Relaxed point defects in TiSn4O10 (P-1)

Each is one defect in a periodic cell, named by the atoms that it adds and removes. Nearby atoms may have rearranged, and its site needn't be the most stable one. Unless it was free, the lattice is the bulk crystal's, which may come from another functional.

O in place of one Ti atom (O81Sn32Ti7, charge -3, atomic moments summing to 0.9 μB), loosely relaxed in r2SCAN:
120
Lattice="9.4578 -5.6792 0.0118 9.4711 5.6783 -0.0092 0.011 2.6029 13.1172" pbc="T T T"
Sn 11.834 -2.831 0.013
Sn 4.75 0.027 0.014
Sn 0.187 0.098 0.115
O 7.985 -4.558 0.771
O 3.342 1.202 0.842
O 8.022 1.179 0.782
O 12.751 1.172 0.79
O 3.843 -1.662 0.885
O 8.572 -1.653 0.918
O 13.317 -1.656 0.87
O 8.626 4.033 0.865
O 6.138 -2.948 1.778
O 15.107 -0.156 1.849
O 10.876 2.731 1.82
O 6.162 2.758 1.809
O 10.926 -2.888 1.918
O 5.663 -0.153 1.884
O 10.381 -0.141 1.859
O 0.968 -0.17 1.979
Ti 4.763 -1.746 2.583
Ti 9.497 -1.738 2.601
Ti 14.217 -1.724 2.604
Sn 7.119 1.106 2.618
Sn 11.839 1.097 2.625
Sn 16.581 1.101 2.591
Ti 9.474 3.908 2.602
Sn 2.422 1.12 2.652
O 8.577 -3.331 3.344
O 12.819 -0.555 3.399
O 3.381 -0.546 3.415
O 8.102 -0.527 3.404
O 3.869 2.377 3.383
O 8.577 2.359 3.383
O 13.309 2.355 3.354
O 8.09 5.124 3.378
O 5.67 -1.831 4.326
O 10.369 -1.822 4.387
O 6.212 1.035 4.444
O 15.678 1.011 4.419
O 10.389 3.835 4.375
O 5.666 3.864 4.352
O 1.493 1.027 4.464
O 10.946 1.01 4.451
Sn 9.456 -3.479 5.222
Sn 11.84 -0.677 5.232
Sn 7.128 -0.647 5.213
Sn 4.747 2.22 5.245
Sn 14.224 2.217 5.207
Sn 7.131 5.021 5.202
Sn 11.851 5.013 5.208
Sn 9.476 2.182 5.266
O 7.958 -2.346 5.968
O 13.299 0.542 6.002
O 3.818 0.551 6.016
O 8.025 3.388 6.048
O 12.768 3.382 6.04
O 8.569 6.207 6.025
O 12.762 -2.294 6.085
O 8.558 0.537 6.056
O 6.07 -0.815 6.968
O 10.919 -0.77 7.038
O 15.153 2.039 7.022
O 6.174 4.9 7.034
O 10.91 4.912 7.047
O 10.369 -3.613 7.051
O 5.682 2.068 7.059
O 10.381 2.068 7.084
Sn 7.078 -2.381 7.879
Sn 4.74 0.412 7.874
Sn 14.181 0.412 7.86
Sn 7.094 3.289 7.915
Sn 11.808 3.268 7.894
Sn 9.486 6.119 7.9
Sn 11.762 -2.386 7.967
Sn 9.458 0.35 8.003
O 8.438 -1.214 8.593
O 3.325 1.591 8.644
O 13.293 -1.228 8.745
O 7.989 1.642 8.662
O 17.432 1.584 8.656
O 12.818 1.671 8.656
O 8.557 4.465 8.737
O 13.245 4.471 8.727
O 15.402 3.058 9.598
O 10.888 -2.617 9.708
O 5.658 0.203 9.727
O 15.087 0.191 9.697
O 10.489 0.366 9.654
O 6.103 3.141 9.725
O 10.882 3.225 9.732
O 10.39 5.909 9.742
Sn 16.458 1.449 10.416
Ti 14.189 4.333 10.45
Sn 2.368 1.531 10.489
Sn 7.118 1.498 10.503
Sn 11.826 1.488 10.474
Ti 4.684 4.319 10.507
Ti 9.497 4.346 10.499
O 7.95 -2.409 11.146
O 12.876 -0.102 11.333
O 18.399 2.321 11.323
O 3.85 2.776 11.279
O 8.553 2.838 11.263
O 13.271 2.762 11.26
O 8.042 5.543 11.253
O 12.823 5.551 11.273
O 8.131 0.07 11.383
O 15.098 4.259 12.22
O 15.684 1.44 12.319
O 5.663 4.294 12.261
O 10.369 4.291 12.274
O 6.163 1.454 12.363
O 11.014 1.494 12.377
O 11.049 7.116 12.396
O 10.424 -1.377 12.479
Sn 7.157 -0.254 13.053
Sn 9.474 2.576 13.089
Sn 14.21 2.608 13.088
Sn 11.874 5.43 13.101
Sn 7.155 5.458 13.093

O in place of one Ti atom (O81Sn32Ti7, charge +1, atomic moments summing to 0.9 μB), loosely relaxed in r2SCAN:
120
Lattice="9.4578 -5.6792 0.0118 9.4711 5.6783 -0.0092 0.011 2.6029 13.1172" pbc="T T T"
Sn 7.111 -2.821 0.022
Sn 11.84 -2.804 0.027
Sn 4.725 0.012 0.023
Sn 9.474 0.015 0.01
Sn 7.12 2.86 -0.004
Sn 0.075 0.022 0.095
Sn 11.834 2.829 0.051
O 7.957 -4.545 0.756
O 3.28 1.19 0.795
O 7.997 1.179 0.774
O 12.737 1.157 0.782
O 3.832 -1.658 0.89
O 8.569 -1.655 0.864
O 13.332 -1.661 0.851
O 8.6 4.029 0.854
O 6.124 -2.938 1.822
O 6.138 2.746 1.805
O 10.847 2.72 1.841
O 10.866 -2.926 1.857
O 0.941 -0.17 1.932
O 5.645 -0.152 1.876
O 10.368 -0.159 1.876
O 15.106 -0.158 1.861
Ti 4.748 -1.729 2.625
Ti 9.46 -1.728 2.618
Ti 14.209 -1.736 2.614
Sn 2.394 1.111 2.637
Sn 7.102 1.104 2.618
Sn 11.838 1.092 2.625
Sn 16.561 1.098 2.612
Ti 9.463 3.928 2.634
O 8.552 -3.324 3.365
O 12.806 -0.56 3.389
O 3.371 -0.535 3.423
O 8.083 -0.538 3.411
O 3.849 2.367 3.365
O 8.551 2.367 3.378
O 13.294 2.365 3.355
O 8.085 5.132 3.39
O 5.661 -1.831 4.374
O 10.352 -1.833 4.378
O 10.929 1.02 4.448
O 5.654 3.852 4.352
O 10.376 3.855 4.371
O 1.491 1.026 4.468
O 6.218 1.025 4.464
O 15.674 1.016 4.452
Sn 9.453 -3.497 5.224
Sn 11.819 -0.666 5.199
Sn 7.121 -0.647 5.24
Sn 4.744 2.198 5.223
Sn 9.46 2.198 5.233
Sn 14.189 2.195 5.205
Sn 7.109 5.013 5.211
Sn 11.854 5.012 5.215
O 12.749 -2.295 6.032
O 13.265 0.527 6.006
O 8.563 6.206 6.034
O 8.005 -2.314 6.06
O 8.575 0.541 6.068
O 3.804 0.559 6.064
O 8.012 3.383 6.056
O 12.775 3.391 6.055
O 10.358 -3.6 7.098
O 6.136 -0.786 7.06
O 10.923 -0.747 7.064
O 15.057 2.027 7.07
O 5.613 2.096 7.099
O 10.391 2.131 7.067
O 6.154 4.903 7.056
O 10.937 4.927 7.07
Sn 11.805 -2.401 7.84
Sn 6.991 -2.463 7.859
Sn 4.725 0.429 7.9
Sn 14.118 0.358 7.862
Sn 9.523 0.497 7.938
Sn 7.08 3.286 7.903
Sn 11.847 3.293 7.903
Sn 9.477 6.073 7.887
O 8.651 -1.351 8.382
O 17.445 1.579 8.644
O 3.198 1.631 8.699
O 7.955 1.596 8.662
O 12.733 1.609 8.666
O 13.196 -1.266 8.783
O 8.548 4.443 8.764
O 13.308 4.454 8.767
O 15.041 0.216 9.715
O 10.366 0.334 9.728
O 6.088 3.178 9.72
O 10.882 3.203 9.729
O 15.66 3.164 9.737
O 10.394 5.907 9.749
O 10.666 -2.699 9.808
O 5.614 0.268 9.767
Sn 16.507 1.415 10.426
O 9.582 -2.115 10.482
Sn 11.806 1.501 10.498
Sn 7.079 1.558 10.501
Ti 4.692 4.338 10.54
Ti 9.493 4.324 10.509
Ti 14.225 4.328 10.523
Sn 2.421 1.385 10.553
O 7.96 -0.155 11.237
O 18.306 2.586 11.153
O 13.334 2.737 11.235
O 12.798 -0.134 11.313
O 3.796 2.752 11.263
O 8.57 2.77 11.261
O 12.845 5.481 11.35
O 8.081 5.561 11.285
O 5.629 4.291 12.247
O 15.131 4.28 12.246
O 15.752 1.492 12.32
O 10.37 4.291 12.264
O 6.197 1.459 12.356
O 10.977 1.48 12.37
O 10.993 7.107 12.373
O 10.318 -1.358 12.476
Sn 14.226 2.608 13.112

O in place of one Sn atom (O81Sn31Ti8, charge -2), loosely relaxed in r2SCAN:
120
Lattice="9.4578 -5.6792 0.0118 9.4711 5.6783 -0.0092 0.011 2.6029 13.1172" pbc="T T T"
Sn 9.496 -5.605 0.03
Sn 11.888 -2.889 0.048
Sn 7.064 -2.78 0.035
Sn 4.673 0.034 0.028
Sn 9.492 0.01 0.005
Sn 14.226 0.02 0.041
Sn 7.115 2.874 0.008
Sn 11.84 2.857 0.009
O 3.205 1.122 0.703
O 8.024 -4.462 0.775
O 3.855 -1.705 0.835
O 13.333 -1.66 0.842
O 8.046 1.237 0.767
O 12.703 1.159 0.759
O 8.446 -1.536 0.862
O 8.644 4.079 0.876
O 10.714 -2.659 1.644
O 6.113 -2.992 1.81
O 5.674 -0.198 1.825
O 6.158 2.718 1.809
O 10.862 2.762 1.831
O 15.135 -0.168 1.855
O 10.313 -0.037 1.884
O 10.299 5.57 2.04
Ti 14.105 -1.868 2.623
Ti 9.52 -1.769 2.551
Ti 4.695 -1.721 2.631
Sn 7.092 1.045 2.587
Sn 11.837 1.094 2.623
Sn 16.549 1.078 2.605
Ti 9.408 3.841 2.66
O 1.641 0.851 2.842
O 8.525 -3.323 3.359
O 12.781 -0.572 3.385
O 8.091 -0.514 3.428
O 13.341 2.25 3.363
O 8.537 2.332 3.404
O 3.869 2.413 3.383
O 8.075 5.089 3.396
O 3.484 -0.781 3.5
O 1.286 0.798 4.245
O 5.729 -1.925 4.377
O 10.38 -1.872 4.381
O 6.194 0.989 4.444
O 5.673 3.842 4.398
O 10.386 3.784 4.378
O 10.942 0.993 4.477
O 15.713 0.993 4.477
Sn 9.407 -3.475 5.19
Sn 7.11 -0.685 5.2
Sn 11.847 -0.706 5.204
Sn 4.738 2.186 5.198
Sn 14.222 2.158 5.214
Sn 11.899 4.946 5.155
Sn 7.115 4.981 5.211
Sn 9.473 2.154 5.259
O 3.773 0.547 6.032
O 13.295 0.501 6.045
O 8.579 6.195 6.01
O 8.035 -2.291 6.097
O 12.767 -2.306 6.072
O 8.539 0.521 6.077
O 12.781 3.335 6.069
O 8.052 3.364 6.073
O 10.429 -3.655 6.99
O 10.931 4.885 7.018
O 6.16 -0.782 7.057
O 10.902 -0.787 7.067
O 5.648 2.062 7.072
O 10.387 2.057 7.108
O 15.119 2.056 7.089
O 6.212 4.907 7.077
Sn 7.072 -2.403 7.915
Sn 11.827 -2.413 7.895
Sn 4.724 0.407 7.878
Sn 9.468 0.394 7.912
Sn 14.202 0.395 7.897
Sn 7.1 3.265 7.901
Sn 11.84 3.266 7.901
Sn 9.498 6.081 7.853
O 3.251 1.58 8.655
O 8.006 1.593 8.682
O 12.737 1.589 8.683
O 17.499 1.606 8.659
O 8.579 4.441 8.745
O 13.296 4.435 8.749
O 8.534 -1.235 8.775
O 13.291 -1.248 8.754
O 10.826 -2.536 9.695
O 5.644 0.245 9.738
O 15.132 0.251 9.744
O 6.14 3.165 9.709
O 10.87 3.16 9.723
O 15.595 3.154 9.724
O 10.393 5.932 9.724
O 10.383 0.245 9.76
Ti 9.447 -1.315 10.535
Sn 2.365 1.524 10.499
Sn 7.088 1.522 10.509
Sn 11.848 1.511 10.526
Sn 16.588 1.51 10.493
Ti 9.479 4.346 10.509
Ti 4.745 4.354 10.531
Ti 14.202 4.356 10.528
O 3.848 2.771 11.192
O 8.575 2.781 11.249
O 8.573 -2.906 11.27
O 8.07 -0.111 11.316
O 12.835 -0.123 11.29
O 13.321 2.774 11.268
O 8.114 5.569 11.303
O 12.806 5.557 11.283
O 10.376 -1.387 12.228
O 5.671 4.287 12.227
O 10.392 4.291 12.237
O 15.115 4.286 12.243
O 10.962 1.429 12.344
O 6.152 1.459 12.314
O 15.709 1.461 12.34
O 10.956 7.148 12.354

O in place of one Sn atom (O81Sn31Ti8, charge -4), loosely relaxed in r2SCAN:
120
Lattice="9.4578 -5.6792 0.0118 9.4711 5.6783 -0.0092 0.011 2.6029 13.1172" pbc="T T T"
Sn 7.091 -2.799 0.046
Sn 4.732 0.039 0.045
Sn 9.492 0 0.023
Sn 7.112 2.868 0.011
Sn 11.839 2.877 0.017
Sn 11.859 -2.901 0.083
Sn 14.225 0.027 0.054
O 3.349 1.21 0.713
O 12.709 1.171 0.747
O 8.043 -4.48 0.787
O 3.879 -1.692 0.811
O 13.304 -1.635 0.848
O 8.026 1.209 0.757
O 8.551 4.069 0.844
O 8.497 -1.581 0.857
O 1.274 -0.361 1.428
O 10.738 -2.769 1.73
O 6.132 -2.981 1.816
O 6.135 2.715 1.798
O 10.879 2.725 1.825
O 5.702 -0.177 1.856
O 10.346 -0.09 1.878
O 15.127 -0.148 1.857
Ti 14.11 -1.873 2.624
Ti 9.535 -1.822 2.594
Ti 4.674 -1.674 2.647
Sn 7.138 1.102 2.624
Sn 11.838 1.091 2.621
Sn 16.555 1.088 2.633
Ti 9.541 4.041 2.599
O 0.718 0.104 2.681
O 13.344 2.267 3.344
O 8.523 -3.317 3.415
O 12.787 -0.567 3.393
O 8.094 -0.517 3.408
O 3.895 2.404 3.366
O 8.568 2.381 3.377
O 7.978 5.071 3.399
O 3.434 -0.751 3.469
O 5.705 -1.887 4.38
O 10.335 -1.782 4.41
O 5.631 3.842 4.433
O 10.367 3.835 4.417
O 6.223 1.008 4.467
O 10.969 1.023 4.482
O 15.67 1.011 4.495
O 1.646 1.185 4.755
Sn 11.823 5.089 5.136
Sn 9.502 -3.506 5.232
Sn 7.137 -0.696 5.188
Sn 11.846 -0.69 5.208
Sn 4.701 2.16 5.201
Sn 9.463 2.192 5.207
Sn 14.184 2.202 5.213
Sn 7.093 4.988 5.214
O 3.907 0.467 6.044
O 8.561 0.529 6.048
O 12.742 3.39 6.036
O 8.551 6.189 6.042
O 8.043 -2.317 6.068
O 12.754 -2.302 6.094
O 13.284 0.524 6.051
O 8.031 3.37 6.084
O 6.232 -0.768 7.079
O 10.934 -0.746 7.085
O 5.642 2.081 7.087
O 10.367 2.085 7.093
O 15.087 2.09 7.095
O 6.2 4.922 7.095
O 10.941 4.924 7.08
O 10.27 -3.528 7.214
Sn 7.111 -2.42 7.893
Sn 11.809 -2.402 7.915
Sn 4.765 0.395 7.881
Sn 9.468 0.413 7.882
Sn 14.192 0.408 7.893
Sn 7.092 3.269 7.902
Sn 11.838 3.282 7.874
Sn 9.474 6.074 7.87
O 3.267 1.578 8.64
O 8.002 1.587 8.679
O 12.726 1.596 8.679
O 17.432 1.556 8.661
O 8.567 -1.241 8.757
O 13.287 -1.244 8.758
O 8.566 4.425 8.767
O 13.312 4.432 8.751
O 10.38 0.267 9.747
O 15.097 0.251 9.75
O 6.136 3.156 9.712
O 10.881 3.165 9.724
O 15.595 3.159 9.703
O 10.393 5.919 9.726
O 10.88 -2.505 9.755
O 5.653 0.251 9.752
Ti 9.492 -1.289 10.52
Sn 2.399 1.493 10.473
Sn 7.104 1.523 10.516
Sn 11.852 1.517 10.532
Sn 16.545 1.499 10.488
Ti 4.723 4.34 10.536
Ti 14.215 4.343 10.521
Ti 9.49 4.354 10.519
O 8.533 -2.898 11.201
O 3.866 2.748 11.208
O 8.082 -0.112 11.313
O 12.814 -0.14 11.296
O 8.586 2.775 11.253
O 13.334 2.761 11.265
O 12.829 5.529 11.281
O 8.113 5.576 11.296
O 10.363 -1.397 12.215
O 5.702 4.286 12.195
O 10.397 4.272 12.245
O 15.138 4.275 12.238
O 10.907 7.066 12.232
O 10.956 1.412 12.348
O 6.189 1.456 12.328
O 15.682 1.452 12.331
Sn 18.897 2.605 13.02

O in place of one Sn atom (O81Sn31Ti8, charge -1, atomic moments summing to 0.9 μB), loosely relaxed in r2SCAN:
120
Lattice="9.4578 -5.6792 0.0118 9.4711 5.6783 -0.0092 0.011 2.6029 13.1172" pbc="T T T"
Sn 7.076 -2.794 0.024
Sn 4.673 0.03 0.015
Sn 14.219 0.01 0.039
Sn 11.841 2.847 0.005
Sn 7.115 2.862 0.002
Sn 11.876 -2.902 0.066
O 3.21 1.114 0.693
O 8.057 -4.473 0.786
O 3.841 -1.7 0.84
O 8.05 1.232 0.779
O 12.706 1.166 0.77
O 13.315 -1.656 0.853
O 8.476 -1.563 0.857
O 8.67 4.102 0.892
O 10.715 -2.744 1.703
O 6.128 -2.977 1.808
O 5.657 -0.197 1.825
O 15.138 -0.161 1.846
O 6.169 2.728 1.81
O 10.858 2.785 1.84
O 10.338 -0.072 1.877
O 0.919 -0.029 2.123
Ti 14.106 -1.859 2.629
Ti 9.502 -1.761 2.555
Ti 4.684 -1.717 2.625
Sn 7.065 1.043 2.582
Sn 11.843 1.097 2.625
Sn 16.542 1.081 2.599
Ti 9.38 3.797 2.688
O 1.65 0.858 2.821
O 8.528 -3.332 3.372
O 12.789 -0.558 3.399
O 8.084 -0.518 3.419
O 8.535 2.323 3.409
O 13.329 2.273 3.371
O 3.869 2.425 3.382
O 8.102 5.098 3.383
O 3.443 -0.746 3.471
O 1.331 0.818 4.192
O 5.7 -1.904 4.378
O 10.373 -1.867 4.384
O 6.191 1 4.441
O 5.686 3.842 4.391
O 10.383 3.794 4.384
O 10.932 0.998 4.47
O 15.713 0.989 4.467
Sn 9.386 -3.44 5.214
Sn 7.095 -0.675 5.203
Sn 11.843 -0.694 5.209
Sn 4.74 2.198 5.204
Sn 14.23 2.154 5.214
Sn 11.929 4.912 5.173
Sn 7.12 4.986 5.207
Sn 9.483 2.157 5.282
O 3.775 0.548 6.023
O 13.296 0.502 6.046
O 8.602 6.193 5.987
O 8.009 -2.28 6.097
O 12.761 -2.306 6.066
O 8.537 0.523 6.069
O 12.786 3.317 6.081
O 8.056 3.371 6.071
O 10.424 -3.646 6.987
O 10.936 4.885 7.011
O 6.153 -0.772 7.059
O 10.897 -0.786 7.065
O 5.646 2.064 7.07
O 10.392 2.056 7.119
O 15.12 2.053 7.086
O 6.221 4.915 7.074
Sn 7.061 -2.397 7.919
Sn 11.827 -2.407 7.896
Sn 4.725 0.412 7.883
Sn 9.462 0.395 7.909
Sn 14.201 0.396 7.899
Sn 7.096 3.268 7.903
Sn 11.842 3.266 7.917
Sn 9.498 6.082 7.851
O 3.249 1.583 8.644
O 17.485 1.598 8.642
O 8.004 1.594 8.681
O 12.738 1.589 8.694
O 8.585 4.441 8.745
O 8.532 -1.234 8.767
O 13.291 -1.247 8.754
O 13.293 4.443 8.757
O 10.828 -2.533 9.697
O 5.643 0.244 9.744
O 15.125 0.241 9.745
O 15.581 3.147 9.722
O 6.136 3.16 9.705
O 10.871 3.154 9.737
O 10.397 5.928 9.719
O 10.384 0.248 9.758
Ti 9.462 -1.296 10.514
Sn 2.371 1.518 10.486
Sn 7.089 1.524 10.51
Sn 11.855 1.503 10.541
Sn 16.572 1.495 10.479
Ti 4.736 4.348 10.532
Ti 9.483 4.344 10.505
Ti 14.207 4.359 10.531
O 3.849 2.757 11.187
O 18.016 2.775 11.21
O 8.076 -0.112 11.311
O 12.829 -0.135 11.303
O 8.572 2.783 11.252
O 13.316 2.773 11.278
O 8.128 5.578 11.312
O 12.808 5.558 11.287
O 10.36 -1.4 12.227
O 5.682 4.276 12.223
O 10.391 4.286 12.249
O 15.123 4.277 12.247
O 6.162 1.457 12.324
O 15.714 1.454 12.343
O 10.953 7.141 12.35
O 10.957 1.408 12.36
Sn 9.451 -3.038 13.043
Sn 9.5 2.609 13.117

O in place of one Sn atom (O81Sn31Ti8, charge -3, atomic moments summing to 0.9 μB), loosely relaxed in r2SCAN:
120
Lattice="9.4578 -5.6792 0.0118 9.4711 5.6783 -0.0092 0.011 2.6029 13.1172" pbc="T T T"
Sn 7.087 -2.794 0.04
Sn 4.722 0.04 0.04
Sn 9.494 -0.001 0.019
Sn 14.224 0.02 0.046
Sn 7.121 2.868 0.012
Sn 11.846 2.864 0.011
Sn 11.86 -2.91 0.08
O 3.309 1.176 0.717
O 8.044 -4.477 0.792
O 3.862 -1.687 0.822
O 13.31 -1.647 0.845
O 8.036 1.214 0.76
O 12.71 1.166 0.753
O 8.489 -1.575 0.863
O 8.59 4.07 0.86
O 1.212 -0.272 1.564
O 10.732 -2.773 1.727
O 6.119 -2.978 1.806
O 6.149 2.72 1.8
O 10.884 2.747 1.834
O 5.693 -0.18 1.854
O 15.126 -0.153 1.854
O 10.348 -0.086 1.878
Ti 14.109 -1.871 2.619
Ti 9.535 -1.814 2.584
Ti 4.669 -1.676 2.644
Sn 7.129 1.092 2.61
Sn 11.843 1.089 2.621
Sn 16.535 1.099 2.626
Ti 9.527 3.98 2.645
O 0.666 0.209 2.759
O 8.506 -3.308 3.409
O 12.788 -0.569 3.394
O 8.102 -0.504 3.414
O 13.342 2.265 3.352
O 3.902 2.407 3.373
O 8.588 2.384 3.367
O 8.003 5.072 3.374
O 3.418 -0.756 3.468
O 5.702 -1.886 4.376
O 10.344 -1.805 4.407
O 5.658 3.849 4.419
O 10.378 3.826 4.413
O 6.233 1.011 4.462
O 10.962 1.016 4.478
O 15.682 1.008 4.489
O 1.562 1.084 4.598
Sn 9.479 -3.498 5.22
Sn 7.134 -0.696 5.189
Sn 11.847 -0.695 5.208
Sn 4.731 2.178 5.2
Sn 9.469 2.178 5.225
Sn 14.195 2.194 5.213
Sn 7.102 4.995 5.213
Sn 11.858 5.052 5.164
O 3.868 0.509 6.045
O 13.289 0.517 6.047
O 8.56 6.19 6.031
O 8.043 -2.311 6.076
O 12.75 -2.315 6.077
O 8.558 0.528 6.053
O 8.042 3.372 6.075
O 12.756 3.379 6.05
O 10.337 -3.576 7.136
O 6.21 -0.768 7.068
O 10.93 -0.757 7.082
O 5.649 2.08 7.083
O 10.376 2.079 7.096
O 15.095 2.08 7.09
O 6.208 4.919 7.089
O 10.94 4.915 7.07
Sn 7.098 -2.411 7.895
Sn 11.823 -2.405 7.91
Sn 4.757 0.403 7.883
Sn 9.471 0.408 7.887
Sn 14.195 0.404 7.893
Sn 7.1 3.269 7.902
Sn 11.841 3.278 7.889
Sn 9.481 6.079 7.87
O 3.268 1.581 8.65
O 8.007 1.589 8.678
O 12.729 1.592 8.683
O 17.45 1.573 8.654
O 8.56 -1.239 8.757
O 13.294 -1.246 8.754
O 8.573 4.431 8.762
O 13.309 4.436 8.752
O 10.865 -2.512 9.735
O 15.103 0.25 9.748
O 10.383 0.264 9.75
O 6.14 3.16 9.711
O 10.881 3.162 9.73
O 15.589 3.155 9.704
O 10.392 5.927 9.732
O 5.656 0.248 9.75
Ti 9.486 -1.283 10.515
Sn 2.388 1.506 10.483
Sn 7.104 1.526 10.513
Sn 11.857 1.513 10.538
Sn 16.551 1.495 10.48
Ti 4.729 4.34 10.536
Ti 14.217 4.347 10.521
Ti 9.491 4.351 10.518
O 8.53 -2.897 11.195
O 3.863 2.753 11.206
O 8.084 -0.108 11.315
O 12.816 -0.144 11.299
O 8.585 2.778 11.254
O 13.332 2.764 11.268
O 12.82 5.541 11.283
O 8.12 5.58 11.302
O 10.358 -1.409 12.218
O 5.697 4.289 12.205
O 10.398 4.277 12.248
O 15.135 4.277 12.238
O 6.182 1.458 12.325
O 15.702 1.459 12.338
O 10.924 7.1 12.285
O 10.954 1.405 12.352
Sn 18.882 2.61 13.01

Ti in place of one O atom (O79Sn32Ti9, charge +2), loosely relaxed in r2SCAN:
120
Lattice="9.4578 -5.6792 0.0118 9.4711 5.6783 -0.0092 0.011 2.6029 13.1172" pbc="T T T"
Sn 7.093 -2.844 0.041
Sn 9.42 0.101 0.021
Sn 7.147 2.911 0.001
Sn 11.841 2.873 0.027
Sn 4.859 -0.014 0.065
Sn 11.484 -2.45 0.336
O 3.189 1.037 0.617
O 7.937 -4.513 0.809
O 8.654 -1.7 0.828
O 7.947 1.2 0.792
O 12.718 1.174 0.755
O 8.648 4.092 0.78
O 3.895 -1.688 0.876
O 13.256 -1.63 0.89
O 6.135 -2.916 1.849
O 10.411 -0.221 1.818
O 10.847 2.721 1.809
O 6.138 2.796 1.789
O 0.942 -0.17 1.927
O 5.652 -0.128 1.921
O 15.078 -0.143 1.866
O 10.847 -2.928 2.164
Ti 4.727 -1.77 2.641
Ti 14.202 -1.715 2.635
Sn 2.426 1.053 2.621
Sn 11.827 1.078 2.6
Sn 16.542 1.099 2.64
Ti 9.479 3.974 2.584
Ti 9.366 -1.729 2.715
Sn 7.065 1.174 2.654
O 3.898 2.301 3.309
O 13.297 2.339 3.349
O 8.509 -3.299 3.42
O 3.367 -0.576 3.416
O 12.789 -0.581 3.399
O 8.056 -0.508 3.387
O 8.563 2.375 3.354
O 8.066 5.123 3.37
O 10.382 3.86 4.346
O 5.651 -1.843 4.379
O 10.942 1.01 4.433
O 5.631 3.839 4.364
O 10.271 -1.758 4.472
O 1.528 1.041 4.489
O 6.22 1.026 4.493
O 15.653 0.994 4.462
Sn 7.115 -0.671 5.229
Sn 11.819 -0.678 5.221
Sn 4.713 2.181 5.227
Sn 9.479 2.198 5.197
Sn 14.184 2.186 5.213
Sn 7.117 4.999 5.198
Sn 11.842 5.004 5.221
Sn 9.497 -3.489 5.268
O 7.998 -2.339 6.04
O 12.704 -2.337 6.04
O 3.839 0.506 6.048
O 8.583 0.518 6.03
O 13.272 0.508 6.002
O 8.033 3.369 6.025
O 12.756 3.369 6.048
O 8.583 6.199 6.008
O 6.196 -0.801 7.073
O 10.958 -0.759 7.125
O 15.056 2.034 7.072
O 5.634 2.069 7.085
O 10.383 2.096 7.061
O 6.208 4.905 7.054
O 10.927 4.911 7.071
O 10.34 -3.572 7.195
Sn 7.048 -2.488 7.837
Sn 14.153 0.354 7.838
Sn 11.844 -2.404 7.933
Sn 4.77 0.381 7.881
Sn 9.507 0.441 7.871
Sn 7.107 3.241 7.851
Sn 11.837 3.272 7.895
Sn 9.441 6.045 7.859
O 12.699 1.547 8.643
O 7.993 1.554 8.648
O 17.438 1.556 8.65
O 8.555 -1.294 8.663
O 13.371 -1.328 8.708
O 3.274 1.581 8.651
O 8.544 4.403 8.74
O 13.291 4.443 8.764
O 15.083 0.251 9.726
O 6.162 3.12 9.707
O 15.614 3.145 9.681
O 10.856 3.152 9.712
O 10.339 5.906 9.716
O 5.648 0.236 9.765
O 10.311 0.219 9.777
O 10.991 -2.434 10.041
Ti 9.208 -1.409 10.366
Sn 2.439 1.253 10.417
Sn 7.131 1.466 10.486
Sn 11.81 1.469 10.469
Sn 16.546 1.483 10.482
Ti 9.448 4.308 10.502
Ti 14.241 4.262 10.5
Ti 4.946 4.356 10.459
O 12.714 -0.355 11.11
O 13.365 2.655 11.201
O 17.974 2.767 11.191
O 8.106 -0.184 11.323
O 3.867 2.706 11.29
O 8.551 2.755 11.251
O 12.837 5.41 11.321
O 8.038 5.528 11.253
Ti 11.809 -1.854 11.854
O 5.675 4.269 12.237
O 15.129 4.255 12.237
O 10.302 4.398 12.25
O 6.277 1.426 12.343
O 15.655 1.435 12.324
O 1.659 1.541 12.284
O 10.983 1.73 12.292
Sn 9.521 -2.927 13.127
Sn 14.198 2.607 13.115
